Relaxed structures from a DFT study of interstitial H in amorphous In-Zn oxide (In:Zn = 1:2)

They can include metastable forms and reference structures, such as a clean host or a free molecule. Learned potentials proposed many of the starting structures, and made any amorphous part.

A periodic cell (HIn24O84Zn48, charge -1), relaxed in r2SCAN:
157
Lattice="12.443 0 0 0 12.443 0 0 0 12.443" pbc="T T T"
O 11.453 11.473 0.004
O 8.823 5.98 0.102
O 8.897 9.567 0.242
O 1.47 6.542 0.25
O 3.789 10.773 0.25
Zn 7.706 1.836 0.502
In 4.375 0.388 0.641
In 3.688 6.137 0.568
In 11.018 9.481 0.608
O 2.147 0.243 1.067
O 4.845 2.385 1.132
O 4.117 8.203 1.055
Zn 0.711 1.609 1.249
O 8.432 0.084 1.322
O 11.068 1.973 1.285
O 0.708 9.608 1.323
Zn 6.039 7.717 1.375
O 11.238 7.519 1.503
O 6.484 10.408 1.476
O 5.753 5.726 1.56
O 0.706 3.752 1.711
Zn 3.204 3.236 1.783
In 7.837 5.16 1.907
In 10.471 12.433 1.854
In 0.922 7.613 2.036
O 7.633 3.012 2.099
In 4.319 10.048 2.236
O 7.744 7.605 2.334
In 8.288 9.604 2.325
Zn 11.294 3.581 2.39
O 3.267 5.139 2.43
O 10.3 10.307 2.54
Zn 6.827 11.986 2.659
O 4.624 12.126 2.722
O 0.004 0.087 2.804
Zn 5.808 2.556 2.818
O 9.794 4.843 2.778
Zn 0.599 10.67 2.993
Zn 2.607 0.118 3.069
Zn 1.449 4.871 3.122
Zn 10.576 6.598 3.05
O 2.581 2.013 3.189
O 12.436 6.141 3.49
In 4.974 5.474 3.609
O 2.268 7.533 3.647
Zn 8.398 1.923 3.66
O 5.116 8.885 3.732
O 6.626 1.059 3.836
O 2.447 10.772 3.811
O 9.866 0.631 3.974
O 7.101 5.385 4.04
O 7.713 10.709 4.035
O 0.046 9.231 4.178
O 11.414 3.139 4.34
Zn 7.854 7.154 4.279
O 5.034 3.489 4.408
Zn 10.609 9.455 4.352
O 9.771 7.628 4.455
In 11.921 1.068 4.577
Zn 9.676 4.185 4.643
Zn 5.052 0.374 4.755
O 1.932 4.458 4.901
In 3.63 8.25 5.042
In 2.988 2.697 5.124
In 0.624 7.359 5.088
Zn 6.26 9.748 5.083
Zn 8.91 11.792 5.139
O 8.333 2.992 5.306
O 4.549 6.335 5.525
Zn 1.361 10.295 5.526
Zn 6.641 3.991 5.616
O 7.228 8.179 5.76
O 0.11 11.782 5.767
O 0.884 2.022 5.889
O 5.628 11.393 5.923
In 0.049 4.104 5.953
O 9.944 10.302 5.972
O 3.719 0.969 6.072
O 10.434 5.039 6.22
Zn 10.458 6.971 6.228
O 1.891 8.57 6.34
H 11.728 7.976 6.355
Zn 2.968 5.443 6.458
O 0.889 5.927 6.687
O 4.671 9.007 6.677
Zn 6.163 6.893 6.754
Zn 8.57 9.131 6.786
O 8.579 0.117 6.975
Zn 8.088 1.974 6.963
Zn 11.185 11.232 7.124
O 3.171 3.622 7.153
O 7.293 5.258 7.181
In 1.277 0.497 7.272
O 6.26 2.697 7.336
In 4.214 10.903 7.447
Zn 6.794 11.962 7.363
O 2.151 11.074 7.623
Zn 9.203 4.541 7.683
O 9.487 7.68 7.723
Zn 1.437 7.374 7.914
In 4.351 2.012 7.979
O 7.556 10.247 8.05
O 12.232 3.62 8.07
O 11.782 0.341 8.185
O 3.188 6.519 8.184
O 9.172 2.689 8.415
Zn 4.292 8.054 8.371
O 5.254 0.086 8.493
Zn 11.082 2.119 8.481
Zn 1.734 3.42 8.505
Zn 6.351 4.15 8.662
O 6.167 7.507 8.749
O 2.321 1.576 8.758
Zn 8.964 11.317 8.77
Zn 8.133 6.668 8.871
O 10.785 10.43 9.008
O 0.079 7.295 9.277
O 3.988 9.728 9.338
O 9.841 5.413 9.381
In 10.57 8.362 9.444
In 11.919 5.225 9.453
Zn 2.095 10.376 9.483
O 4.628 3.662 9.625
Zn 6.928 9.204 9.572
Zn 3.409 5.316 9.726
O 1.515 4.726 9.97
O 7.172 5.209 10.043
O 8.58 8.196 10.132
Zn 8.941 1.668 10.175
O 10.943 1.623 10.378
In 11.428 12.044 10.38
Zn 5.408 12.315 10.408
O 1.136 11.807 10.511
O 8.864 12.177 10.461
Zn 5.926 6.508 10.606
Zn 1.953 1.194 10.674
O 6.139 10.506 10.794
Zn 8.784 4.693 10.999
O 4.04 6.705 10.982
O 3.881 1.03 11.092
O 2.017 9.237 11.094
Zn 0.85 7.728 11.175
Zn 4.392 2.912 11.43
O 11.319 8.116 11.42
In 4.393 9.106 11.45
O 11.512 4.747 11.594
O 8.789 2.88 11.675
O 0.833 2.264 11.799
Zn 10.983 2.721 11.937
O 6.305 7.952 11.854
Zn 8.263 7.82 12
O 6.38 0.575 12.055
In 1.13 4.338 12.103
In 7.642 11.257 12.115
O 3.211 4.146 12.348
Zn 10.784 6.371 12.436
In 1.61 10.946 12.411

A periodic cell (HIn24O84Zn48, charge -1), relaxed in HSE06:
157
Lattice="12.443 0 0 0 12.443 0 0 0 12.443" pbc="T T T"
O 11.392 11.477 0.001
O 8.823 5.979 0.118
O 8.89 9.578 0.239
O 3.811 10.77 0.241
O 1.467 6.554 0.265
Zn 7.714 1.837 0.501
In 4.373 0.396 0.643
In 3.673 6.149 0.572
In 11.006 9.492 0.604
O 4.142 8.204 1.04
O 2.148 0.222 1.064
O 4.831 2.386 1.13
Zn 0.704 1.591 1.242
O 8.433 0.085 1.324
O 11.065 1.972 1.289
Zn 6.057 7.686 1.348
O 0.697 9.62 1.304
O 11.235 7.538 1.496
O 6.496 10.412 1.468
O 5.768 5.718 1.569
O 0.724 3.752 1.715
Zn 3.201 3.25 1.787
In 7.843 5.151 1.924
In 10.465 12.435 1.856
In 0.908 7.635 2.031
O 7.632 3.017 2.098
In 4.385 10.047 2.201
O 7.746 7.631 2.333
In 8.287 9.617 2.314
Zn 11.312 3.57 2.404
O 3.281 5.159 2.431
O 10.286 10.31 2.535
Zn 6.838 11.994 2.654
O 4.63 12.112 2.703
O 12.43 0.096 2.804
Zn 5.804 2.559 2.812
O 9.798 4.84 2.784
Zn 10.581 6.6 3.04
Zn 0.602 10.678 2.979
Zn 2.624 0.116 3.063
Zn 1.46 4.893 3.123
O 2.609 2.01 3.193
O 0.004 6.163 3.47
In 4.984 5.473 3.608
O 2.256 7.558 3.632
Zn 8.39 1.919 3.664
O 5.089 8.907 3.736
O 6.616 1.063 3.83
O 2.419 10.799 3.831
O 9.868 0.631 3.98
O 7.1 5.401 4.036
O 7.709 10.71 4.026
O 0.037 9.237 4.162
Zn 7.857 7.17 4.271
O 11.424 3.128 4.351
O 5.037 3.503 4.402
Zn 10.603 9.449 4.353
O 9.777 7.618 4.455
In 11.921 1.06 4.579
Zn 9.693 4.177 4.653
Zn 5.069 0.373 4.773
O 1.922 4.434 4.895
In 3.616 8.254 5.034
In 2.987 2.697 5.12
In 0.624 7.376 5.067
Zn 6.252 9.75 5.076
Zn 8.909 11.787 5.143
O 8.335 2.994 5.303
O 4.538 6.345 5.505
Zn 1.351 10.303 5.504
Zn 6.647 3.99 5.615
O 7.227 8.188 5.757
O 0.1 11.789 5.78
O 0.875 2.008 5.896
O 5.614 11.383 5.938
In 0.058 4.094 5.956
O 9.941 10.303 5.976
O 3.736 0.996 6.064
O 10.453 5.028 6.225
Zn 10.458 6.96 6.228
H 11.741 7.978 6.339
O 1.88 8.579 6.325
Zn 2.967 5.439 6.453
O 0.893 5.93 6.641
Zn 6.168 6.894 6.743
O 4.644 9.005 6.673
Zn 8.575 9.123 6.796
O 8.553 0.113 6.978
Zn 8.087 1.975 6.963
O 3.164 3.619 7.149
Zn 11.195 11.218 7.133
O 7.298 5.258 7.187
In 1.268 0.495 7.279
O 6.254 2.69 7.344
Zn 6.781 11.938 7.381
In 4.208 10.89 7.455
O 2.164 11.095 7.641
Zn 9.222 4.528 7.689
O 9.503 7.677 7.73
Zn 1.411 7.356 7.89
In 4.344 2.011 7.965
O 12.235 3.629 8.074
O 7.566 10.239 8.064
O 11.793 0.328 8.204
O 3.168 6.522 8.186
O 9.188 2.674 8.406
Zn 4.285 8.048 8.366
O 5.234 0.081 8.496
Zn 11.099 2.112 8.494
Zn 1.735 3.416 8.508
Zn 6.339 4.148 8.663
O 6.161 7.502 8.742
O 2.318 1.572 8.755
Zn 8.966 11.323 8.775
Zn 8.135 6.656 8.871
O 10.782 10.429 9.026
O 0.061 7.281 9.274
O 3.993 9.721 9.345
O 9.848 5.397 9.387
In 10.569 8.362 9.446
In 11.917 5.217 9.47
Zn 2.107 10.391 9.497
O 4.615 3.661 9.621
Zn 6.935 9.193 9.579
Zn 3.391 5.324 9.735
O 1.504 4.719 9.981
O 7.169 5.202 10.044
O 8.59 8.178 10.129
Zn 8.949 1.67 10.171
O 10.947 1.602 10.386
In 11.434 12.035 10.393
Zn 5.401 12.309 10.414
O 1.13 11.794 10.547
O 8.826 12.186 10.457
Zn 5.926 6.508 10.597
Zn 1.951 1.183 10.676
O 6.146 10.503 10.8
Zn 8.773 4.697 11.01
O 4.045 6.698 10.994
O 3.878 1.03 11.107
O 2.032 9.233 11.098
Zn 0.847 7.737 11.178
Zn 4.377 2.918 11.43
O 11.317 8.13 11.416
In 4.409 9.104 11.445
O 11.524 4.751 11.602
O 8.794 2.878 11.671
O 0.838 2.267 11.804
O 6.312 7.954 11.836
Zn 10.986 2.712 11.938
Zn 8.269 7.826 11.999
O 6.371 0.568 12.071
In 1.13 4.332 12.113
In 7.641 11.268 12.111
O 3.204 4.165 12.35
Zn 10.783 6.379 12.434
In 1.653 10.923 12.417

A periodic cell (HIn24O84Zn48, charge -1), relaxed in r2SCAN:
157
Lattice="12.443 0 0 0 12.443 0 0 0 12.443" pbc="T T T"
O 8.841 5.988 0.086
O 1.547 6.387 0.178
O 9.007 9.566 0.21
O 3.691 10.687 0.406
In 11.113 9.438 0.536
Zn 7.712 1.748 0.585
In 3.781 6.065 0.583
In 4.341 0.284 0.702
O 2.123 0.259 1.066
Zn 0.673 1.573 1.119
O 4.068 8.138 1.088
O 8.583 0.009 1.226
O 11.101 1.95 1.244
O 4.77 2.301 1.233
O 11.291 7.479 1.389
O 0.738 9.579 1.426
Zn 6.049 7.92 1.52
O 6.593 10.257 1.495
O 5.794 5.798 1.591
O 0.775 3.668 1.703
Zn 3.169 3.207 1.819
In 1.053 7.529 1.838
In 7.87 5.165 1.889
In 10.537 12.409 1.868
O 7.605 2.99 2.133
Zn 11.321 3.563 2.339
In 8.437 9.611 2.32
O 7.85 7.616 2.397
In 3.772 9.868 2.437
O 3.274 5.129 2.517
O 10.463 10.246 2.574
O 9.85 4.855 2.728
Zn 6.573 11.754 2.739
O 0.029 0.068 2.843
O 4.493 11.962 2.803
Zn 5.779 2.484 2.867
Zn 10.678 6.597 2.993
Zn 2.449 0.175 3.071
Zn 0.429 10.583 3.107
Zn 1.471 4.734 3.202
O 2.524 2.074 3.305
O 0.16 6.191 3.309
O 2.404 7.883 3.452
Zn 8.318 1.797 3.641
In 5.078 5.432 3.585
O 5.127 8.905 3.716
O 6.545 0.918 3.806
O 2.311 10.814 3.831
O 9.889 0.632 3.957
O 7.21 5.357 4.036
O 7.789 10.667 4.046
O 11.443 3.194 4.297
Zn 8.011 7.108 4.314
O 5.031 3.486 4.454
O 9.987 7.526 4.549
O 0.024 9.281 4.528
Zn 10.577 9.427 4.473
In 11.948 1.141 4.574
Zn 9.582 4.111 4.554
Zn 4.881 0.268 4.74
In 0.828 7.38 4.878
Zn 6.336 9.718 5.045
O 1.836 4.749 5.144
In 3.77 8.167 5.109
Zn 8.94 11.803 5.127
In 2.94 2.799 5.197
O 8.265 2.904 5.252
O 4.679 6.283 5.511
Zn 1.437 10.315 5.63
Zn 6.646 3.987 5.654
O 7.358 8.186 5.749
O 0.096 11.886 5.776
O 0.881 2.152 5.923
O 5.525 11.287 5.901
In 12.351 4.185 6.029
O 3.631 0.994 6.075
O 9.984 10.36 6.06
O 10.255 4.871 6.2
Zn 10.52 6.794 6.335
O 2.014 8.4 6.279
Zn 3.265 5.401 6.535
O 0.022 6.396 6.562
Zn 6.275 6.994 6.839
O 4.796 8.819 6.795
O 8.545 0.111 6.944
Zn 8.618 9.169 6.862
Zn 8.088 1.972 6.955
In 1.419 0.506 7.171
O 3.214 3.607 7.194
O 7.251 5.254 7.187
Zn 11.109 11.497 7.15
Zn 6.746 11.939 7.264
O 6.269 2.678 7.368
O 2.19 10.995 7.442
In 4.261 10.729 7.564
Zn 9.132 4.508 7.743
O 9.685 7.771 7.74
H 0.261 9.47 7.776
Zn 1.246 7.277 7.895
In 4.39 1.949 8.005
O 7.504 10.239 8.049
O 12.224 3.726 8.13
O 11.947 0.465 8.227
O 3.002 6.424 8.185
O 9.164 2.659 8.423
O 5.251 0.004 8.481
Zn 1.704 3.348 8.521
Zn 4.247 7.873 8.478
Zn 11.096 2.2 8.594
O 0.327 8.969 8.603
O 2.382 1.536 8.733
Zn 6.336 4.159 8.686
O 6.191 7.489 8.831
Zn 8.782 11.482 8.836
Zn 8.25 6.686 8.991
O 10.557 10.742 9.133
O 9.803 5.379 9.403
In 10.593 8.641 9.439
O 3.865 9.573 9.355
Zn 1.939 10.09 9.437
In 11.981 5.449 9.51
Zn 6.887 9.221 9.595
O 4.664 3.6 9.657
Zn 3.419 5.219 9.79
O 1.596 4.581 10.009
O 7.172 5.2 10.071
O 8.609 8.277 10.134
Zn 8.731 1.707 10.153
In 11.692 12.135 10.339
O 7.942 12.41 10.261
O 10.711 1.49 10.42
O 1.303 11.709 10.448
Zn 5.704 12.382 10.403
Zn 2.124 1.106 10.642
Zn 5.974 6.51 10.69
O 6.031 10.432 10.864
Zn 8.776 4.669 11.012
O 4.069 6.651 10.967
O 4.013 0.974 11.105
Zn 0.967 7.542 11.096
O 2.021 9.118 11.229
O 11.461 8.088 11.264
Zn 4.423 2.848 11.481
In 4.345 9.096 11.531
O 11.503 4.636 11.619
O 0.839 2.126 11.658
O 8.715 2.871 11.725
Zn 10.811 2.712 11.916
Zn 8.267 7.83 12.011
O 6.32 7.931 11.96
In 1.148 4.199 12.06
In 7.563 11.179 12.2
O 6.322 0.475 12.343
O 3.25 4.089 12.389
Zn 10.806 6.311 12.36
In 1.566 10.914 12.425
O 11.646 11.422 12.394

A periodic cell (HIn24O84Zn48, charge -1), relaxed in HSE06:
157
Lattice="12.443 0 0 0 12.443 0 0 0 12.443" pbc="T T T"
O 8.837 5.984 0.105
O 1.546 6.403 0.198
O 8.996 9.576 0.206
O 3.692 10.693 0.409
In 11.094 9.444 0.54
Zn 7.723 1.75 0.578
In 3.771 6.079 0.594
In 4.337 0.291 0.696
O 2.115 0.245 1.06
Zn 0.672 1.571 1.113
O 4.083 8.148 1.088
O 8.589 0.013 1.22
O 11.103 1.947 1.25
O 4.753 2.295 1.236
O 11.286 7.488 1.389
O 0.72 9.579 1.411
Zn 6.057 7.897 1.5
O 6.594 10.28 1.484
O 5.799 5.796 1.601
O 0.786 3.678 1.706
Zn 3.165 3.218 1.823
In 1.037 7.544 1.842
In 7.87 5.158 1.905
In 10.528 12.414 1.876
O 7.603 2.998 2.126
In 8.419 9.63 2.307
Zn 11.335 3.555 2.352
O 7.848 7.644 2.397
In 3.805 9.89 2.426
O 3.288 5.138 2.519
O 10.434 10.252 2.564
O 9.849 4.851 2.737
Zn 6.575 11.767 2.736
O 0.009 0.07 2.845
O 4.5 11.974 2.793
Zn 5.777 2.485 2.858
Zn 10.676 6.595 2.99
Zn 2.468 0.178 3.055
Zn 0.442 10.591 3.088
Zn 1.482 4.764 3.202
O 2.529 2.074 3.312
O 0.16 6.208 3.308
O 2.386 7.87 3.449
Zn 8.314 1.804 3.644
In 5.083 5.428 3.587
O 5.102 8.924 3.728
O 6.547 0.929 3.804
O 2.321 10.811 3.802
O 9.886 0.634 3.963
O 7.207 5.374 4.03
O 7.777 10.666 4.04
O 11.45 3.182 4.308
Zn 8.011 7.128 4.306
O 5.034 3.495 4.447
O 0.018 9.3 4.51
Zn 10.572 9.43 4.46
In 11.946 1.135 4.572
Zn 9.6 4.11 4.569
O 9.99 7.525 4.55
Zn 4.906 0.276 4.755
In 0.813 7.412 4.864
O 1.832 4.716 5.143
In 3.755 8.165 5.099
Zn 6.324 9.717 5.052
Zn 8.927 11.799 5.128
In 2.927 2.79 5.198
O 8.271 2.909 5.255
O 4.666 6.291 5.495
Zn 1.445 10.332 5.607
Zn 6.649 3.98 5.655
O 7.355 8.188 5.754
O 0.092 11.895 5.774
O 0.874 2.134 5.924
O 5.523 11.288 5.917
In 12.36 4.178 6.029
O 3.647 1.011 6.069
O 9.976 10.358 6.051
O 10.276 4.864 6.211
Zn 10.531 6.788 6.334
O 2.007 8.414 6.255
Zn 3.262 5.395 6.529
O 0.036 6.396 6.524
Zn 6.282 6.985 6.834
O 4.769 8.835 6.78
O 8.524 0.1 6.947
Zn 8.627 9.156 6.869
Zn 8.086 1.963 6.954
Zn 11.115 11.477 7.144
In 1.399 0.507 7.18
O 3.213 3.6 7.185
O 7.258 5.246 7.197
Zn 6.738 11.912 7.293
O 6.266 2.667 7.377
O 2.193 11.016 7.421
In 4.245 10.734 7.557
Zn 9.152 4.485 7.749
O 9.709 7.768 7.745
H 0.319 9.479 7.79
Zn 1.236 7.269 7.877
In 4.384 1.948 7.988
O 12.231 3.724 8.125
O 7.515 10.223 8.063
O 11.946 0.44 8.233
O 3.001 6.43 8.173
O 9.18 2.633 8.414
O 5.232 0.001 8.485
Zn 1.712 3.35 8.525
Zn 4.239 7.889 8.461
Zn 11.114 2.186 8.596
O 0.359 8.971 8.609
O 2.381 1.532 8.725
Zn 6.327 4.156 8.689
O 6.175 7.482 8.82
Zn 8.789 11.461 8.847
Zn 8.255 6.663 9.004
O 10.564 10.717 9.14
O 9.8 5.356 9.41
In 10.6 8.622 9.444
O 3.864 9.584 9.352
In 11.977 5.444 9.517
Zn 1.946 10.09 9.457
O 4.651 3.604 9.648
Zn 6.888 9.203 9.602
Zn 3.404 5.235 9.794
O 1.595 4.572 10.019
O 7.161 5.196 10.079
O 8.617 8.255 10.131
Zn 8.76 1.69 10.153
In 11.682 12.106 10.343
O 7.962 12.395 10.275
O 10.739 1.471 10.421
Zn 5.683 12.368 10.407
O 1.289 11.702 10.464
Zn 2.115 1.097 10.636
Zn 5.963 6.516 10.68
O 6.03 10.426 10.869
Zn 8.758 4.667 11.027
O 4.065 6.649 10.985
O 4.003 0.979 11.115
Zn 0.963 7.557 11.114
O 2.04 9.123 11.245
O 11.456 8.111 11.273
Zn 4.4 2.859 11.472
In 4.348 9.105 11.54
O 11.515 4.638 11.627
O 0.857 2.143 11.668
O 8.731 2.86 11.714
Zn 10.829 2.702 11.914
O 6.32 7.935 11.946
Zn 8.267 7.834 12.012
In 1.154 4.207 12.065
In 7.556 11.192 12.198
O 6.315 0.476 12.342
O 3.249 4.11 12.396
Zn 10.804 6.311 12.364
In 1.567 10.906 12.43
O 11.634 11.411 12.388

A periodic cell (HIn24O84Zn48, charge -1), relaxed in r2SCAN:
157
Lattice="12.443 0 0 0 12.443 0 0 0 12.443" pbc="T T T"
O 11.354 11.565 0.007
O 3.745 10.737 0.141
O 1.571 6.49 0.207
O 8.905 9.572 0.226
Zn 7.612 1.769 0.542
In 3.782 6.104 0.479
In 4.329 0.338 0.621
In 11.021 9.529 0.571
O 4.332 8.114 0.768
O 2.15 0.245 1.083
O 4.849 2.343 1.133
Zn 6.26 7.669 1.085
Zn 0.613 1.478 1.172
O 11.046 1.965 1.306
O 8.367 0.039 1.376
O 5.88 5.699 1.446
O 11.354 7.544 1.42
O 0.585 9.806 1.377
O 6.471 10.272 1.418
Zn 3.279 3.322 1.805
O 0.772 3.775 1.764
In 7.992 5.192 1.844
In 1.118 7.796 1.801
In 10.443 12.382 1.873
O 7.666 3.033 2.081
In 4.329 9.823 2.061
O 7.857 7.553 2.286
In 8.308 9.573 2.312
Zn 11.364 3.564 2.384
O 3.35 5.345 2.494
O 10.318 10.216 2.602
O 4.518 11.907 2.641
O 9.957 4.919 2.732
Zn 6.638 11.867 2.667
O 12.435 0.04 2.815
Zn 5.817 2.589 2.792
O 2.55 8.893 2.94
Zn 2.694 0.308 3.015
Zn 10.868 6.627 3.026
O 2.674 2.195 3.236
Zn 1.544 4.872 3.159
Zn 0.757 10.596 3.226
O 0.412 6.482 3.338
In 5.214 5.513 3.511
Zn 8.377 1.837 3.567
O 5.271 8.77 3.65
O 6.559 1.029 3.742
O 9.839 0.597 3.908
O 7.319 5.375 3.966
O 7.645 10.676 3.972
O 11.398 3.139 4.317
Zn 8.021 7.17 4.261
O 5.076 3.555 4.375
Zn 10.67 9.425 4.417
O 2.129 11.491 4.366
In 11.887 1.069 4.547
Zn 9.554 4.157 4.536
O 10 7.527 4.5
H 2.893 10.93 4.528
O 0.153 9.313 4.693
In 3.662 8.129 4.761
Zn 5.303 0.542 5.042
Zn 8.897 11.707 5.022
O 1.845 4.658 5.08
In 1.11 7.425 5.056
Zn 6.241 9.713 5.081
In 2.956 2.76 5.195
O 8.28 2.891 5.216
O 4.761 6.322 5.452
Zn 6.639 3.928 5.591
O 7.313 8.173 5.745
O 0.923 2.082 5.842
O 12.133 11.95 5.948
In 12.362 4.147 5.954
O 9.894 10.257 5.976
O 5.745 11.372 6.007
O 3.843 1.071 6.113
O 10.273 4.838 6.199
Zn 10.569 6.768 6.234
Zn 3.259 5.45 6.374
Zn 0.612 10.229 6.381
O 0.047 6.351 6.502
O 4.292 9.128 6.463
Zn 6.313 6.842 6.739
O 8.671 0.082 6.831
Zn 8.637 9.081 6.85
Zn 8.093 1.899 6.891
O 7.279 5.163 7.065
O 3.239 3.673 7.171
In 1.121 0.556 7.265
O 6.282 2.644 7.325
Zn 10.597 11.649 7.269
In 4.15 11.009 7.404
O 2.082 11.174 7.453
Zn 6.971 11.85 7.501
Zn 9.077 4.456 7.679
O 9.778 7.686 7.705
Zn 1.163 7.259 7.931
In 4.395 1.996 8.027
O 12.255 3.608 8.036
O 2.943 6.501 8.014
O 0.479 9.102 8.034
Zn 4.103 8.069 8.108
O 7.554 10.121 8.119
O 11.744 0.493 8.34
O 9.052 2.611 8.436
O 5.317 0.062 8.496
Zn 1.752 3.372 8.461
Zn 10.967 2.215 8.561
Zn 6.376 4.158 8.599
O 5.94 7.504 8.584
O 2.341 1.546 8.704
Zn 8.529 6.75 9.008
O 10.713 10.6 9.113
In 11.071 8.524 9.226
O 3.79 9.691 9.177
Zn 1.77 10.143 9.28
O 9.824 5.233 9.383
O 0.089 6.912 9.496
Zn 6.695 9.053 9.546
Zn 8.829 10.541 9.505
O 4.68 3.685 9.62
In 11.869 4.983 9.602
Zn 3.334 5.303 9.621
O 7.263 5.345 9.858
O 1.55 4.547 10.009
O 8.764 8.458 9.981
Zn 8.799 1.556 10.175
Zn 5.862 6.481 10.387
In 11.45 12.164 10.413
Zn 5.377 12.281 10.403
O 10.789 1.703 10.465
O 1.119 11.744 10.475
Zn 1.967 1.129 10.612
O 8.634 12.115 10.552
O 4.014 6.653 10.844
O 6.014 10.443 10.759
Zn 8.674 4.641 10.984
O 3.881 1.04 11.059
O 1.976 9.177 11.112
Zn 0.889 7.612 11.162
In 4.239 9.107 11.257
Zn 4.396 2.898 11.418
O 11.37 8.228 11.35
O 6.481 7.89 11.57
O 8.611 2.847 11.665
O 11.511 4.674 11.712
O 0.872 2.175 11.786
Zn 8.424 7.865 11.809
Zn 10.714 2.764 12.035
O 6.295 0.515 12.099
In 1.155 4.23 12.142
In 7.521 11.207 12.176
O 3.253 4.124 12.401
O 8.896 6.003 12.43
Zn 10.848 6.424 12.373
In 1.609 10.941 12.378

A periodic cell (HIn24O84Zn48, charge -1), relaxed in HSE06:
157
Lattice="12.443 0 0 0 12.443 0 0 0 12.443" pbc="T T T"
O 8.896 5.997 0.004
O 3.751 10.733 0.142
O 1.569 6.506 0.214
O 8.9 9.584 0.224
Zn 7.626 1.763 0.539
In 3.77 6.113 0.483
In 4.322 0.339 0.62
In 11.01 9.535 0.561
O 4.331 8.115 0.765
O 2.145 0.228 1.078
O 4.825 2.34 1.137
Zn 6.256 7.665 1.095
Zn 0.604 1.454 1.153
O 11.051 1.959 1.303
O 8.37 0.033 1.374
O 11.352 7.556 1.41
O 0.572 9.812 1.352
O 6.47 10.265 1.419
O 5.885 5.703 1.465
Zn 3.271 3.333 1.806
O 0.778 3.795 1.758
In 1.108 7.812 1.79
In 7.988 5.19 1.862
In 10.437 12.379 1.873
O 7.662 3.037 2.075
In 4.32 9.82 2.057
O 7.862 7.577 2.291
In 8.307 9.588 2.301
Zn 11.376 3.552 2.39
O 3.359 5.347 2.49
O 10.309 10.216 2.595
O 4.515 11.9 2.617
O 9.959 4.914 2.734
Zn 6.627 11.862 2.667
O 12.419 0.038 2.817
Zn 5.814 2.584 2.785
O 2.536 8.906 2.916
Zn 2.707 0.318 3.009
Zn 10.864 6.63 3.014
O 2.674 2.201 3.245
Zn 1.549 4.897 3.154
Zn 0.763 10.595 3.214
O 0.414 6.503 3.321
In 5.214 5.509 3.514
Zn 8.365 1.829 3.565
O 6.549 1.026 3.743
O 5.237 8.792 3.658
O 9.841 0.598 3.902
O 7.315 5.39 3.961
O 7.644 10.674 3.965
O 11.409 3.128 4.324
Zn 8.031 7.181 4.256
O 2.132 11.495 4.348
O 5.083 3.565 4.365
Zn 10.671 9.425 4.416
In 11.885 1.061 4.545
Zn 9.574 4.153 4.544
O 10.012 7.524 4.503
H 2.889 10.931 4.508
O 0.155 9.32 4.695
In 3.652 8.134 4.77
In 1.107 7.438 5.031
Zn 8.896 11.706 5.019
Zn 5.318 0.544 5.07
O 1.83 4.648 5.077
Zn 6.241 9.713 5.075
In 2.939 2.761 5.196
O 8.287 2.894 5.208
O 4.757 6.327 5.441
Zn 6.646 3.925 5.586
O 7.319 8.177 5.746
O 0.915 2.075 5.848
In 12.366 4.141 5.957
O 9.896 10.262 5.974
O 5.735 11.365 6.023
O 12.13 11.965 5.957
O 3.846 1.099 6.106
O 10.295 4.838 6.203
Zn 10.583 6.769 6.24
Zn 3.25 5.456 6.37
Zn 0.619 10.241 6.382
O 0.065 6.363 6.477
O 4.274 9.13 6.468
Zn 6.322 6.837 6.732
O 8.658 0.081 6.829
Zn 8.104 1.904 6.887
Zn 8.647 9.079 6.856
O 7.287 5.156 7.068
O 3.232 3.675 7.161
In 1.126 0.559 7.263
O 6.282 2.633 7.329
Zn 10.59 11.66 7.272
In 4.151 10.996 7.416
O 2.094 11.191 7.449
Zn 6.968 11.831 7.516
Zn 9.092 4.448 7.68
O 9.801 7.692 7.716
Zn 1.151 7.258 7.925
In 4.391 1.999 8.013
O 12.254 3.62 8.04
O 2.935 6.505 8.013
O 0.483 9.113 8.044
Zn 4.107 8.065 8.111
O 7.569 10.114 8.131
O 11.769 0.483 8.35
O 9.074 2.601 8.428
O 5.298 0.06 8.497
Zn 1.754 3.374 8.461
Zn 10.987 2.204 8.576
Zn 6.373 4.152 8.598
O 5.939 7.498 8.581
O 2.341 1.549 8.699
Zn 8.553 6.745 9.025
O 10.713 10.607 9.134
In 11.082 8.535 9.228
O 3.792 9.687 9.181
Zn 1.783 10.142 9.281
O 9.835 5.226 9.386
O 0.08 6.916 9.494
Zn 6.698 9.046 9.544
Zn 8.835 10.532 9.532
O 4.673 3.679 9.61
In 11.875 4.992 9.603
Zn 3.326 5.312 9.629
O 7.267 5.335 9.859
O 1.543 4.549 10.011
O 8.764 8.451 9.988
Zn 8.802 1.541 10.17
Zn 5.877 6.487 10.392
In 11.487 12.15 10.414
Zn 5.383 12.275 10.406
O 10.785 1.658 10.469
O 1.131 11.733 10.499
O 8.517 12.115 10.525
Zn 1.978 1.122 10.61
O 5.999 10.425 10.768
O 4.026 6.645 10.856
Zn 8.67 4.64 10.994
O 3.884 1.039 11.069
O 1.992 9.173 11.115
Zn 0.888 7.62 11.161
O 11.37 8.238 11.344
In 4.243 9.108 11.264
Zn 4.382 2.903 11.416
O 6.488 7.882 11.583
O 8.625 2.837 11.657
O 11.522 4.67 11.701
O 0.877 2.177 11.781
Zn 8.422 7.87 11.819
Zn 10.722 2.746 12.024
O 6.278 0.505 12.127
In 1.155 4.223 12.141
In 7.498 11.204 12.184
O 3.246 4.142 12.396
Zn 10.846 6.419 12.375
In 1.637 10.92 12.382
O 11.308 11.563 12.439
